Relaxed crystal structures

Sc3Ti5N8 (R-3m), relaxed in r2SCAN+rVV10:
{"group": "R-3m", "cell": {"a": 6.091, "c": 14.977}, "sites": [["Sc", "9d", 0.5, 0, 0.5], ["Ti", "3a", 0, 0, 0], ["Ti", "3b", 0, 0, 0.5], ["Ti", "9e", 0.5, 0, 0], ["N", "6c", 0, 0, 0.2546], ["N", "18h", 0.1638, 0.8362, 0.5862]]}

ScTiGe4 (Amm2), relaxed in r2SCAN+rVV10:
{"group": "Amm2", "cell": {"a": 3.716, "b": 3.735, "c": 14.7}, "sites": [["Sc", "2a", 0, 0, 0], ["Ti", "2b", 0.5, 0, 0.2088], ["Ge", "2a", 0, 0, 0.3496], ["Ge", "2a", 0, 0, 0.6681], ["Ge", "2b", 0.5, 0, 0.5517], ["Ge", "2b", 0.5, 0, 0.8493]]}

ScTi (P-6m2), no spin, relaxed in r2SCAN+rVV10:
{"group": "P-6m2", "cell": {"a": 3.115, "c": 4.852}, "sites": [["Sc", "1a", 0, 0, 0], ["Ti", "1d", "1/3", "2/3", 0.5]]}

ScTi (Pbcm), no spin, relaxed in r2SCAN+rVV10:
{"group": "Pbcm", "cell": {"a": 7.091, "b": 4.971, "c": 4.769}, "sites": [["Sc", "4d", 0.1626, 0.0233, 0.25], ["Ti", "4d", 0.4131, 0.5683, 0.25]]}

Sc2Ti3Si4 (P21/c), relaxed in r2SCAN+rVV10:
{"group": "P2_1/c", "cell": {"a": 6.847, "b": 6.835, "c": 6.638, "beta": 108.9}, "sites": [["Sc", "4e", 0.3098, 0.1701, 0.4329], ["Ti", "2a", 0, 0, 0], ["Ti", "4e", 0.2462, 0.6803, 0.2522], ["Si", "4e", 0.0101, 0.1254, 0.6313], ["Si", "4e", 0.4196, 0.5336, 0.6361]]}

Sc2TiN3 (P-3m1), relaxed in r2SCAN+rVV10:
{"group": "P-3m1", "cell": {"a": 3.097, "c": 7.635}, "sites": [["Ti", "1a", 0, 0, 0], ["Sc", "2d", "1/3", "2/3", 0.67], ["N", "2d", "1/3", "2/3", 0.1554], ["N", "1b", 0, 0, 0.5]]}
